Relaxed structures from a DFT study of a vacancy of S in free-standing monolayer GeS (puckered)

They can include metastable forms and reference structures, such as a clean host or a free molecule. Learned potentials proposed many of the starting structures, and made any amorphous part.

A slab (Ge50S49), relaxed in HSE06:
99
Lattice="17.7165 0 0 0 23.2662 0 0 0 19" pbc="T T F"
Ge 0.206 22.881 7.776
S 1.606 3.063 8.248
Ge 17.636 4.759 8.196
Ge 3.507 23.057 8.24
Ge 3.478 4.598 8.333
Ge 14.119 4.639 8.448
Ge 17.708 18.453 8.412
S 1.864 21.288 8.375
Ge 10.686 0.008 8.517
Ge 14.32 0.03 8.457
Ge 7.05 4.544 8.453
Ge 10.613 4.556 8.498
Ge 3.555 9.273 8.543
Ge 17.696 9.302 8.538
Ge 3.598 18.482 8.465
Ge 14.198 18.56 8.525
Ge 7.082 23.237 8.463
S 5.21 2.948 8.614
S 15.976 3.091 8.636
Ge 7.078 9.217 8.582
Ge 10.589 9.22 8.601
Ge 14.121 9.283 8.579
Ge 3.568 13.896 8.581
Ge 7.111 13.902 8.63
Ge 10.625 13.893 8.635
Ge 14.145 13.891 8.608
Ge 17.71 13.892 8.568
Ge 7.118 18.564 8.571
Ge 10.658 18.611 8.594
S 5.335 21.59 8.742
S 16.086 21.669 8.748
S 8.828 2.94 8.762
S 12.416 2.971 8.767
S 5.293 7.618 8.826
S 1.761 7.686 8.784
S 15.912 7.693 8.808
S 1.802 16.89 8.781
S 15.917 16.884 8.82
S 8.887 21.669 8.82
S 12.501 21.701 8.809
S 8.829 7.586 8.873
S 12.375 7.63 8.861
S 1.78 12.294 8.876
S 5.339 12.292 8.912
S 8.864 12.281 8.947
S 12.381 12.275 8.939
S 15.927 12.289 8.894
S 5.377 16.915 8.887
S 8.899 16.992 8.931
S 12.414 16.993 8.916
Ge 0.84 1.332 9.658
S 3.034 0.671 10.434
S -0.001 5.265 10.568
S 6.921 0.717 10.732
S 14.452 0.792 10.713
S 3.467 5.189 10.66
S 0.034 19.231 10.671
S 3.535 19.3 10.733
Ge 1.75 20.911 10.745
S 10.674 0.709 10.806
S 7.015 5.182 10.765
S 10.61 5.23 10.806
S 14.177 5.269 10.757
S 3.536 9.944 10.849
S 17.712 9.955 10.847
S 0.009 14.628 10.85
S 7.096 19.361 10.838
S 14.259 19.38 10.79
Ge 4.965 2.25 10.877
Ge 16.377 2.476 10.908
S 7.069 9.912 10.883
S 10.611 9.906 10.903
S 14.162 9.939 10.887
S 3.554 14.628 10.866
S 7.112 14.635 10.92
S 10.645 14.649 10.919
S 14.173 14.626 10.894
S 10.684 19.412 10.856
Ge 1.749 6.839 11.03
Ge 16.086 20.93 11.031
Ge 8.797 2.271 11.068
Ge 12.559 2.283 11.072
Ge 5.233 6.78 11.078
Ge 8.799 6.795 11.136
Ge 12.386 6.851 11.13
Ge 15.973 6.859 11.058
Ge 15.953 16.243 11.13
Ge 1.782 16.251 11.102
Ge 5.285 20.934 11.052
Ge 8.875 20.996 11.118
Ge 12.496 21.012 11.098
Ge 5.311 11.537 11.192
Ge 8.841 11.514 11.224
Ge 12.378 11.528 11.22
Ge 1.772 11.56 11.162
Ge 15.938 11.556 11.181
Ge 5.328 16.236 11.183
Ge 8.876 16.258 11.219
Ge 12.422 16.255 11.204

A slab (Ge50S49, charge -1, net moment 1 μB), relaxed in r2SCAN+rVV10:
99
Lattice="17.6653 0 0 0 23.0312 0 0 0 19" pbc="T T F"
Ge 17.552 22.792 7.891
Ge 3.426 22.984 8.243
Ge 0.029 4.591 8.299
Ge 3.653 4.721 8.323
Ge 3.498 18.329 8.338
Ge 17.651 18.327 8.292
S 15.805 21.215 8.34
Ge 10.517 22.917 8.277
Ge 14.049 22.945 8.342
Ge 6.994 22.956 8.267
Ge 7.139 4.572 8.393
Ge 7.018 18.328 8.356
Ge 10.547 18.366 8.386
Ge 14.088 18.404 8.376
S 1.885 3.131 8.55
Ge 10.733 4.486 8.459
Ge 10.685 9.12 8.517
Ge 14.155 9.139 8.517
Ge -0.001 9.177 8.482
Ge 3.577 9.225 8.47
Ge 7.166 9.203 8.491
Ge 3.541 13.752 8.46
Ge 7.081 13.769 8.484
Ge 10.616 13.794 8.499
Ge 14.125 13.783 8.481
Ge 17.654 13.765 8.456
S 1.693 21.336 8.52
S 12.257 21.284 8.518
S 5.331 3.012 8.612
Ge 14.319 4.331 8.554
S 8.731 21.32 8.569
S 5.212 21.369 8.557
S 16.18 2.802 8.703
S 8.889 2.941 8.664
S 1.806 7.612 8.736
S 5.373 7.635 8.741
S 1.754 16.705 8.655
S 5.256 16.724 8.7
S 8.785 16.728 8.702
S 12.334 16.783 8.735
S 15.855 16.77 8.674
S 12.465 2.834 8.762
S 8.902 7.547 8.791
S 12.433 7.498 8.824
S 15.919 7.554 8.799
S 1.762 12.158 8.773
S 5.32 12.15 8.782
S 8.862 12.18 8.806
S 12.371 12.179 8.815
S 15.889 12.169 8.791
Ge 17.275 1.104 10.033
S 3.402 0.663 10.518
S 17.636 19.078 10.546
S 14.133 0.349 10.633
S 10.526 0.518 10.587
S 6.99 0.619 10.56
S 3.462 19.109 10.613
S 6.981 19.084 10.622
S 10.533 19.098 10.643
S 14.128 19.197 10.642
S 0.077 5.229 10.652
S 7.112 5.228 10.71
S 3.612 5.303 10.655
S 3.515 14.47 10.746
S 17.646 14.506 10.735
Ge 15.93 20.824 10.671
Ge 1.704 2.413 10.832
S 14.229 5.114 10.822
S 10.666 5.151 10.766
S 0.016 9.867 10.786
S 3.558 9.873 10.783
S 7.115 9.873 10.797
S 10.641 9.852 10.81
S 14.154 9.864 10.813
S 7.049 14.487 10.77
S 10.59 14.526 10.785
S 14.124 14.526 10.761
Ge 1.677 20.723 10.818
Ge 5.197 2.211 10.884
Ge 8.819 2.154 10.931
Ge 5.225 20.72 10.866
Ge 8.761 20.692 10.89
Ge 12.324 20.801 10.858
Ge 12.479 1.937 11.019
Ge 1.807 6.848 11.018
Ge 5.371 6.873 11.023
Ge 1.754 16.112 10.974
Ge 5.271 16.095 11.013
Ge 8.804 16.132 11.017
Ge 12.356 16.15 11.037
Ge 15.889 16.148 10.988
Ge 12.456 6.717 11.106
Ge 8.908 6.778 11.069
Ge 15.965 6.766 11.079
Ge 1.779 11.477 11.074
Ge 5.331 11.475 11.081
Ge 8.882 11.473 11.1
Ge 12.391 11.471 11.109
Ge 15.914 11.475 11.09

A slab (Ge50S49, charge -1, net moment 1 μB), relaxed in r2SCAN+rVV10:
99
Lattice="17.6653 0 0 0 23.0312 0 0 0 19" pbc="T T F"
Ge 17.619 4.514 8.11
Ge 3.643 4.698 8.09
Ge 6.995 22.919 8.101
Ge 10.522 22.876 8.085
Ge 14.017 22.894 8.082
Ge 3.465 22.951 8.087
Ge 17.568 0.074 8.196
S 1.868 3.08 8.217
Ge 10.727 4.509 8.236
Ge 7.15 4.582 8.159
Ge 7.022 18.32 8.219
Ge 0.001 18.37 8.181
Ge 3.495 18.356 8.249
Ge 10.544 18.353 8.221
Ge 14.114 18.427 8.242
S 15.867 21.332 8.236
Ge 10.675 9.146 8.306
Ge 3.567 9.214 8.264
Ge 7.141 9.199 8.289
Ge 14.159 9.152 8.313
Ge 17.663 9.178 8.282
Ge 3.534 13.769 8.309
Ge 7.073 13.779 8.317
Ge 10.616 13.798 8.322
Ge 14.135 13.795 8.311
Ge 17.658 13.781 8.305
S 12.244 21.22 8.329
S 5.344 3.013 8.378
S 8.894 2.951 8.438
Ge 14.307 4.354 8.355
S 5.23 21.326 8.439
S 8.736 21.298 8.423
S 12.447 2.859 8.546
S 1.798 7.599 8.519
S 5.353 7.614 8.535
S 8.784 16.709 8.546
S 15.879 16.795 8.546
S 1.677 21.438 8.484
S 12.424 7.523 8.605
S 8.893 7.563 8.572
S 15.919 7.556 8.59
S 1.762 12.168 8.605
S 5.309 12.16 8.608
S 8.855 12.184 8.618
S 12.378 12.187 8.629
S 15.895 12.178 8.617
S 1.75 16.733 8.55
S 5.25 16.731 8.563
S 12.353 16.792 8.557
S 16.094 2.783 8.673
S 3.477 0.708 10.349
S 14.071 0.336 10.368
S 10.538 0.534 10.384
S 7.012 0.647 10.375
Ge 1.657 2.27 10.416
S 0.084 5.212 10.437
S 3.582 5.245 10.433
S 17.64 19.139 10.432
Ge 16.823 1.286 10.505
S 7.112 5.226 10.478
S 10.657 5.178 10.545
S 3.481 19.093 10.529
S 7.002 19.059 10.495
S 10.535 19.068 10.487
S 14.128 19.193 10.506
Ge 15.921 20.87 10.544
S 14.206 5.15 10.617
S 0.015 9.853 10.591
S 3.551 9.854 10.579
S 7.104 9.858 10.598
S 10.635 9.854 10.606
S 14.153 9.857 10.615
S 3.514 14.468 10.602
S 7.05 14.473 10.609
S 10.601 14.517 10.608
S 14.13 14.529 10.594
S 17.647 14.498 10.591
Ge 8.842 2.178 10.713
Ge 5.262 2.281 10.671
Ge 8.776 20.67 10.746
Ge 1.709 20.756 10.743
Ge 12.315 20.775 10.679
Ge 12.463 1.974 10.796
Ge 1.804 6.826 10.796
Ge 5.343 6.83 10.809
Ge 8.895 6.793 10.849
Ge 15.896 16.146 10.849
Ge 5.249 20.693 10.754
Ge 12.438 6.757 10.892
Ge 15.974 6.763 10.869
Ge 1.779 11.458 10.896
Ge 5.32 11.457 10.897
Ge 8.869 11.464 10.907
Ge 12.391 11.466 10.918
Ge 15.916 11.462 10.908
Ge 1.751 16.105 10.856
Ge 5.276 16.087 10.872
Ge 8.809 16.113 10.858
Ge 12.362 16.152 10.86

A slab (Ge50S49, charge -1, net moment 1 μB), relaxed in r2SCAN+rVV10:
99
Lattice="17.6653 0 0 0 23.0312 0 0 0 19" pbc="T T F"
Ge 0.026 4.453 8.084
Ge 3.501 4.492 8.131
Ge 14.157 4.514 8.065
Ge 7.065 4.563 8.086
Ge 10.602 4.557 8.061
Ge 0.004 9.159 8.11
Ge 3.513 9.166 8.105
Ge 7.044 9.182 8.084
Ge 10.619 9.185 8.077
Ge 14.155 9.167 8.088
Ge 7.052 13.788 8.112
Ge 10.601 13.787 8.107
Ge 14.151 13.819 8.141
Ge 7.056 18.342 8.142
Ge 10.582 18.347 8.147
Ge 10.606 22.902 8.147
Ge 3.508 13.819 8.152
Ge 17.662 13.832 8.177
Ge 7.035 22.922 8.168
Ge 14.151 22.873 8.174
Ge 3.518 22.984 8.242
S 15.906 2.874 8.325
Ge 3.524 18.444 8.265
Ge 0.006 18.54 8.345
Ge 14.128 18.459 8.279
S 12.358 2.948 8.365
S 5.319 2.952 8.427
S 8.833 2.962 8.381
S 1.761 7.549 8.407
S 15.909 7.549 8.39
S 5.282 7.561 8.389
S 8.834 7.592 8.362
S 12.382 7.566 8.37
S 1.75 12.198 8.436
S 5.269 12.188 8.404
S 8.828 12.163 8.375
S 12.389 12.192 8.395
S 15.908 12.199 8.43
S 5.284 16.745 8.412
S 8.822 16.72 8.415
S 12.366 16.762 8.418
S 1.766 2.849 8.465
S 1.729 16.853 8.542
S 15.93 16.875 8.54
S 5.277 21.332 8.519
S 8.813 21.334 8.476
S 12.338 21.288 8.501
S 15.961 21.457 8.669
S 1.622 21.635 8.673
Ge 17.637 22.877 10.126
S 7.091 0.669 10.444
S 10.6 0.664 10.416
S 14.066 0.662 10.423
S 3.526 5.231 10.414
S 14.147 5.213 10.363
S 17.661 5.203 10.373
S 7.079 5.293 10.38
S 10.602 5.28 10.358
S 3.524 9.865 10.401
S 7.058 9.871 10.38
S 10.609 9.873 10.374
S 14.138 9.862 10.385
S 17.661 9.862 10.407
S 7.052 14.437 10.41
S 10.598 14.434 10.405
S 14.133 14.492 10.44
S 7.071 18.994 10.449
S 3.64 0.689 10.525
Ge 16.069 1.956 10.516
S 3.522 14.484 10.453
S 17.658 14.483 10.48
S 3.555 19.016 10.534
S 10.553 18.992 10.458
S 14.053 18.988 10.572
Ge 1.631 1.942 10.67
Ge 5.364 2.319 10.748
Ge 8.851 2.267 10.692
Ge 12.354 2.296 10.683
Ge 1.742 6.818 10.698
Ge 12.397 6.843 10.664
Ge 15.91 6.811 10.68
Ge 5.284 6.862 10.688
Ge 8.847 6.898 10.661
Ge 1.758 11.471 10.719
Ge 5.288 11.479 10.694
Ge 8.833 11.48 10.668
Ge 12.378 11.478 10.684
Ge 15.897 11.47 10.712
Ge 8.825 16.035 10.711
Ge 5.302 16.094 10.711
Ge 12.345 16.089 10.711
S 17.656 19.17 10.674
Ge 1.763 16.1 10.804
Ge 15.894 16.1 10.799
Ge 5.287 20.587 10.808
Ge 8.808 20.602 10.765
Ge 12.32 20.594 10.802
Ge 15.883 20.757 10.931
Ge 1.666 20.865 10.939

A slab (Ge50S49, charge -1, net moment 1 μB), relaxed in HSE06:
99
Lattice="17.7165 0 0 0 23.2662 0 0 0 19" pbc="T T F"
Ge 17.58 22.981 7.866
Ge 3.42 23.183 8.217
Ge 7 23.152 8.244
Ge 0.036 4.641 8.286
Ge 3.681 4.774 8.309
Ge 3.497 18.481 8.342
Ge 17.691 18.49 8.31
S 15.835 21.407 8.335
Ge 10.53 23.104 8.26
Ge 14.068 23.132 8.347
Ge 7.176 4.601 8.385
Ge 7.027 18.48 8.36
Ge 10.564 18.532 8.402
Ge 14.119 18.58 8.402
S 1.905 3.191 8.513
Ge 14.36 4.341 8.546
Ge 10.785 4.487 8.462
Ge 10.719 9.21 8.537
Ge 14.198 9.223 8.537
Ge -0.001 9.268 8.501
Ge 3.593 9.319 8.489
Ge 7.192 9.292 8.511
Ge 3.545 13.882 8.49
Ge 7.098 13.9 8.513
Ge 10.644 13.925 8.532
Ge 14.162 13.915 8.516
Ge 17.699 13.893 8.489
S 1.683 21.537 8.509
S 12.272 21.467 8.505
S 5.211 21.57 8.542
S 5.355 3.053 8.595
S 8.737 21.513 8.556
S 16.251 2.835 8.683
S 8.924 2.96 8.661
S 1.817 7.706 8.745
S 1.746 16.864 8.673
S 5.26 16.877 8.713
S 8.8 16.886 8.718
S 15.889 16.94 8.701
S 12.516 2.832 8.787
S 8.932 7.635 8.805
S 12.469 7.585 8.84
S 15.97 7.639 8.815
S 5.393 7.725 8.752
S 1.763 12.287 8.803
S 5.331 12.281 8.81
S 8.884 12.311 8.837
S 15.93 12.299 8.826
S 12.362 16.956 8.762
S 12.404 12.31 8.85
Ge 17.334 1.123 9.988
S 6.997 0.614 10.527
S 3.402 0.672 10.476
S 14.143 0.276 10.639
S 10.54 0.488 10.565
S 0.092 5.284 10.637
S 3.631 5.36 10.64
S 3.462 19.295 10.602
S 6.983 19.27 10.613
S 10.542 19.287 10.647
S 17.679 19.269 10.552
S 7.143 5.279 10.695
S 14.159 19.404 10.656
Ge 15.967 21.024 10.667
Ge 1.716 2.437 10.785
S 10.705 5.198 10.755
S 14.281 5.164 10.802
S 0.017 9.968 10.801
S 3.57 9.977 10.797
S 7.135 9.978 10.812
S 10.671 9.957 10.826
S 14.195 9.965 10.829
S 3.517 14.619 10.768
S 7.062 14.637 10.791
S 10.613 14.68 10.808
S 14.158 14.682 10.787
S 17.69 14.658 10.759
Ge 1.677 20.91 10.807
Ge 5.227 20.909 10.848
Ge 12.342 21.007 10.849
Ge 8.837 2.133 10.913
Ge 5.204 2.211 10.852
Ge 8.767 20.882 10.876
Ge 12.505 1.883 11.027
Ge 1.822 6.903 11.013
Ge 5.397 6.923 11.02
Ge 5.278 16.245 11.025
Ge 1.753 16.264 10.988
Ge 8.819 16.286 11.031
Ge 15.93 16.302 11.008
Ge 8.942 6.823 11.067
Ge 12.501 6.758 11.105
Ge 16.021 6.81 11.08
Ge 1.784 11.577 11.094
Ge 5.346 11.579 11.1
Ge 8.906 11.576 11.122
Ge 12.428 11.57 11.134
Ge 15.96 11.573 11.114
Ge 12.382 16.304 11.058

A slab (Ge50S49, charge -1, net moment 1 μB), relaxed in HSE06:
99
Lattice="17.7165 0 0 0 23.2662 0 0 0 19" pbc="T T F"
Ge 0.037 4.48 8.078
Ge 3.518 4.52 8.131
Ge 14.199 4.549 8.063
Ge 7.087 4.589 8.087
Ge 10.635 4.587 8.061
Ge 0.007 9.241 8.105
Ge 3.529 9.25 8.103
Ge 14.196 9.25 8.088
Ge 7.071 9.265 8.086
Ge 10.651 9.267 8.081
Ge 7.077 13.918 8.118
Ge 10.634 13.916 8.112
Ge 14.192 13.944 8.141
Ge 7.08 18.502 8.142
Ge 10.614 18.508 8.148
Ge 10.641 23.102 8.149
Ge 3.523 13.946 8.151
Ge 0 13.958 8.173
Ge 7.056 23.126 8.17
Ge 14.201 23.065 8.174
S 15.955 2.912 8.32
Ge 3.544 18.609 8.27
Ge 14.165 18.622 8.284
Ge 0.006 18.709 8.349
Ge 3.523 23.196 8.252
S 5.337 2.977 8.43
S 8.863 2.993 8.386
S 12.397 2.98 8.364
S 1.771 7.633 8.403
S 5.304 7.647 8.39
S 12.419 7.65 8.374
S 15.957 7.633 8.388
S 8.862 7.672 8.367
S 1.758 12.326 8.433
S 5.289 12.316 8.404
S 8.857 12.292 8.379
S 12.427 12.318 8.397
S 15.956 12.327 8.428
S 5.304 16.905 8.413
S 8.851 16.878 8.414
S 12.403 16.922 8.419
S 1.782 2.881 8.476
S 1.736 17.023 8.544
S 15.977 17.043 8.544
S 5.29 21.542 8.528
S 8.84 21.539 8.485
S 12.376 21.488 8.514
S 16.007 21.645 8.685
S 1.62 21.843 8.679
Ge 17.68 23.074 10.105
S 10.637 5.334 10.35
S 7.115 0.674 10.435
S 10.636 0.668 10.405
S 14.116 0.664 10.408
S -0.002 5.263 10.356
S 3.545 5.295 10.402
S 7.101 5.345 10.371
S 14.188 5.274 10.353
S -0.001 9.967 10.394
S 3.537 9.971 10.391
S 7.082 9.978 10.374
S 10.642 9.978 10.37
S 14.182 9.967 10.378
S 3.536 14.631 10.444
S 7.076 14.582 10.41
S 10.631 14.579 10.404
S 14.176 14.637 10.434
S 7.094 19.171 10.442
S 3.652 0.686 10.529
Ge 16.127 1.945 10.493
S 17.713 14.63 10.469
S 3.572 19.198 10.534
S 10.583 19.167 10.455
S 14.089 19.163 10.576
Ge 1.637 1.929 10.666
Ge 5.383 2.318 10.745
Ge 8.881 2.269 10.687
Ge 12.395 2.297 10.672
Ge 1.75 6.875 10.686
Ge 5.306 6.921 10.68
Ge 8.875 6.948 10.656
Ge 12.434 6.901 10.658
Ge 15.96 6.868 10.669
Ge 1.766 11.576 10.708
Ge 5.307 11.585 10.686
Ge 8.862 11.587 10.663
Ge 12.416 11.582 10.678
Ge 15.948 11.575 10.703
Ge 5.321 16.243 10.706
Ge 8.853 16.182 10.706
Ge 12.383 16.235 10.706
S 17.707 19.356 10.674
Ge 1.772 16.246 10.796
Ge 15.943 16.243 10.794
Ge 5.305 20.766 10.807
Ge 8.834 20.776 10.765
Ge 12.352 20.769 10.806
Ge 15.918 20.924 10.937
Ge 1.664 21.056 10.939

A slab (Ge50S49, charge -2), relaxed in r2SCAN+rVV10:
99
Lattice="17.6653 0 0 0 23.0312 0 0 0 19" pbc="T T F"
Ge 0.044 4.593 7.992
Ge 3.68 4.7 7.995
Ge 10.703 9.114 8.022
Ge 14.158 9.123 8.039
Ge -0.001 9.189 7.995
Ge 7.189 9.227 7.965
Ge 3.59 9.255 7.954
Ge 3.527 13.839 7.983
Ge 7.107 13.815 7.95
Ge 10.646 13.804 7.968
Ge 14.152 13.829 8.031
Ge 17.649 13.841 8.041
Ge 7.034 18.326 8.001
Ge 7.137 4.518 8.115
Ge 3.519 18.389 8.138
Ge 10.564 18.409 8.086
Ge 10.742 4.39 8.227
S 5.308 12.214 8.219
S 8.89 12.181 8.222
S 5.298 16.672 8.205
Ge 6.927 22.908 8.175
Ge 10.526 22.911 8.248
Ge 3.418 22.999 8.211
S 1.894 3.154 8.319
Ge 14.271 4.286 8.283
S 1.818 7.643 8.265
S 8.909 7.564 8.329
S 5.388 7.675 8.253
S 1.755 12.217 8.269
S 12.413 12.195 8.283
S 15.902 12.202 8.302
S 8.826 16.728 8.26
S 12.362 16.819 8.343
Ge 14.108 18.503 8.275
Ge 17.653 18.515 8.284
S 5.319 3.001 8.435
S 12.439 7.49 8.387
S 15.932 7.554 8.355
S 1.697 16.798 8.374
S 8.721 21.318 8.44
S 16.182 2.842 8.528
S 8.867 2.9 8.501
S 15.889 16.879 8.469
S 5.163 21.32 8.48
S 12.284 21.304 8.539
S 1.582 21.543 8.551
Ge 14.072 23.028 8.641
S 12.447 2.781 8.716
S 15.862 21.404 8.835
Ge 17.548 22.651 9.917
S 3.575 9.939 10.249
S 7.123 9.953 10.248
S 7.074 14.43 10.239
S 0.109 5.355 10.302
S 3.633 5.45 10.287
S 0.029 9.912 10.284
S 10.651 9.899 10.289
S 14.163 9.891 10.315
S 3.532 14.477 10.279
S 10.606 14.455 10.261
S 14.122 14.49 10.331
S 17.651 14.463 10.343
S 7.007 18.925 10.313
S 6.929 0.62 10.45
S 7.111 5.353 10.37
S 3.549 18.813 10.403
S 10.486 18.964 10.392
S 10.419 0.53 10.55
S 3.402 0.726 10.46
S 14.244 5.218 10.494
S 10.649 5.266 10.461
Ge 8.898 11.543 10.527
Ge 5.342 11.556 10.519
Ge 5.303 16.112 10.519
Ge 16.978 1.908 10.615
Ge 1.832 2.632 10.645
Ge 8.902 6.91 10.648
Ge 1.838 6.996 10.581
Ge 5.387 7.026 10.572
Ge 1.791 11.529 10.558
Ge 12.404 11.506 10.582
Ge 15.92 11.505 10.592
Ge 8.819 16.048 10.553
Ge 1.768 16.089 10.642
Ge 12.337 16.095 10.619
S -0.001 19.041 10.626
S 13.985 18.958 10.592
Ge 12.459 6.823 10.704
Ge 15.976 6.879 10.67
Ge 15.892 16.074 10.708
Ge 5.172 20.46 10.731
Ge 8.712 20.542 10.703
Ge 8.722 2.167 10.791
Ge 5.168 2.27 10.75
Ge 12.239 20.622 10.821
S 13.894 0.352 10.91
Ge 1.527 20.899 10.878
Ge 12.302 2.002 11.042
Ge 15.845 20.545 11.05

A slab (Ge50S49, charge -2), relaxed in r2SCAN+rVV10:
99
Lattice="17.6653 0 0 0 23.0312 0 0 0 19" pbc="T T F"
Ge 7 22.901 8.034
Ge 17.635 0.061 8.125
Ge 3.496 18.343 8.139
Ge 7.023 18.275 8.087
Ge 10.541 18.348 8.132
Ge 17.654 18.395 8.098
Ge 10.5 22.873 8.051
Ge 3.473 22.95 8.059
Ge 17.637 4.46 8.247
Ge 7.118 4.584 8.224
Ge 3.621 4.723 8.154
Ge 3.523 13.758 8.244
Ge 14.108 18.5 8.208
S 15.844 21.349 8.173
Ge 14.024 22.942 8.155
Ge 10.761 4.475 8.324
Ge 10.698 9.122 8.337
Ge 3.554 9.22 8.287
Ge 7.167 9.218 8.299
Ge 17.652 9.152 8.321
Ge 7.074 13.778 8.253
Ge 10.635 13.81 8.271
Ge 14.141 13.803 8.275
Ge 17.647 13.779 8.257
S 12.226 21.234 8.259
S 5.251 21.292 8.314
S 8.73 21.269 8.329
S 5.318 3.032 8.45
S 1.895 3.105 8.383
Ge 14.173 9.116 8.359
S 1.739 16.731 8.438
S 5.241 16.695 8.441
S 8.784 16.66 8.413
S 1.712 21.381 8.354
S 8.885 2.966 8.48
Ge 14.388 4.226 8.498
S 12.365 16.808 8.476
S 15.863 16.833 8.473
S 1.793 7.601 8.583
S 8.905 7.563 8.615
S 5.37 7.658 8.556
S 1.746 12.165 8.572
S 5.305 12.153 8.557
S 8.871 12.199 8.573
S 12.39 12.193 8.605
S 15.891 12.18 8.599
S 12.456 2.806 8.67
S 12.437 7.5 8.675
S 15.922 7.53 8.671
S 16.175 2.705 8.893
S 3.493 0.575 10.334
S 6.992 0.589 10.315
S 17.65 19.149 10.336
S 10.461 0.47 10.369
S 6.998 18.999 10.355
S 10.519 19.022 10.381
S 3.494 19.066 10.414
S 13.972 0.198 10.472
Ge 17.214 1.031 10.488
S 3.612 5.318 10.498
S 7.106 5.253 10.538
S 3.505 14.484 10.521
S 7.046 14.485 10.53
S 17.641 14.536 10.525
S 10.608 14.552 10.543
S 14.133 14.569 10.54
S 14.132 19.251 10.461
Ge 15.972 20.958 10.474
S 0.101 5.23 10.575
S 10.656 5.172 10.622
S 0.013 9.888 10.615
S 3.553 9.897 10.591
S 7.118 9.915 10.595
S 10.642 9.893 10.615
S 14.156 9.889 10.641
Ge 8.769 20.604 10.644
Ge 5.267 20.658 10.621
Ge 1.726 20.753 10.612
Ge 12.324 20.831 10.617
Ge 8.781 2.112 10.721
Ge 5.184 2.168 10.712
Ge 1.789 2.31 10.652
S 14.215 5.137 10.73
Ge 1.751 16.141 10.747
Ge 8.806 16.148 10.737
Ge 5.357 6.89 10.841
Ge 5.272 16.104 10.758
Ge 12.361 16.203 10.775
Ge 15.895 16.195 10.77
Ge 12.391 1.846 10.887
Ge 8.897 6.798 10.895
Ge 1.82 6.856 10.879
Ge 1.774 11.498 10.875
Ge 5.323 11.509 10.858
Ge 8.883 11.521 10.873
Ge 12.398 11.506 10.901
Ge 15.916 11.499 10.899
Ge 12.447 6.738 10.966
Ge 15.981 6.757 10.964

A slab (Ge50S49, charge -2), relaxed in HSE06:
99
Lattice="17.7165 0 0 0 23.2662 0 0 0 19" pbc="T T F"
Ge 10.724 9.167 7.931
Ge 14.189 9.175 7.942
Ge 17.709 9.25 7.895
Ge 3.598 9.316 7.86
Ge 7.205 9.281 7.877
Ge 10.668 13.926 7.862
Ge 14.182 13.948 7.921
Ge 3.525 13.982 7.89
Ge 7.119 13.952 7.855
Ge 17.687 13.97 7.935
Ge 0.035 4.613 7.97
Ge 3.698 4.715 7.985
Ge 7.044 18.49 7.969
Ge 7.16 4.505 8.128
S 8.904 12.306 8.103
S 5.31 12.353 8.105
S 5.305 16.828 8.134
Ge 3.524 18.55 8.122
Ge 10.578 18.588 8.068
S 1.82 7.711 8.187
S 5.398 7.737 8.186
S 12.44 12.313 8.162
S 15.939 12.322 8.178
S 1.752 12.35 8.152
S 8.845 16.893 8.196
Ge 6.905 23.091 8.233
Ge 3.4 23.197 8.248
S 1.896 3.189 8.31
Ge 10.782 4.349 8.264
Ge 14.29 4.262 8.304
S 8.927 7.624 8.269
S 12.465 7.551 8.323
S 15.975 7.618 8.281
S 1.677 16.973 8.31
S 12.387 16.999 8.287
Ge 14.128 18.689 8.265
Ge 17.684 18.703 8.27
Ge 10.521 23.111 8.311
S 15.916 17.063 8.42
S 5.324 3.012 8.473
S 5.138 21.505 8.544
S 8.715 21.511 8.486
S 8.884 2.89 8.569
S 16.237 2.864 8.55
S 12.291 21.507 8.583
S 1.544 21.758 8.576
Ge 14.084 23.231 8.744
S 12.482 2.756 8.826
S 15.887 21.602 8.9
Ge 17.582 22.852 9.945
S 3.577 10.053 10.135
S 7.133 10.069 10.137
S 7.088 14.551 10.144
S 0.023 10.022 10.164
S 10.672 10.01 10.175
S 14.197 9.997 10.196
S 3.525 14.614 10.187
S 10.629 14.574 10.156
S 14.151 14.608 10.221
S 17.685 14.586 10.237
S 0.112 5.43 10.259
S 7.127 5.429 10.348
S 3.638 5.528 10.253
S 7.014 19.048 10.292
S 10.679 5.344 10.447
Ge 1.787 11.644 10.434
Ge 5.348 11.675 10.398
Ge 8.915 11.658 10.404
Ge 5.308 16.247 10.439
S 3.556 18.898 10.398
S 10.496 19.103 10.382
S 6.911 0.602 10.498
S 3.366 0.734 10.48
S 14.284 5.31 10.466
Ge 1.838 7.081 10.51
Ge 5.397 7.107 10.511
Ge 12.433 11.612 10.457
Ge 15.957 11.614 10.464
Ge 8.837 16.164 10.472
Ge 12.363 16.209 10.538
S 10.408 0.487 10.615
Ge 17.029 1.916 10.633
Ge 1.831 2.675 10.644
Ge 12.491 6.91 10.648
Ge 8.923 6.99 10.594
Ge 16.027 6.964 10.603
Ge 1.751 16.219 10.56
Ge 15.922 16.185 10.631
S 13.999 19.112 10.59
S 17.697 19.206 10.618
Ge 8.71 20.666 10.722
Ge 5.144 2.263 10.782
Ge 5.162 20.555 10.762
Ge 12.239 20.772 10.844
Ge 8.714 2.135 10.852
Ge 1.495 21.076 10.892
S 13.882 0.263 11.02
Ge 12.303 1.932 11.145
Ge 15.857 20.674 11.08
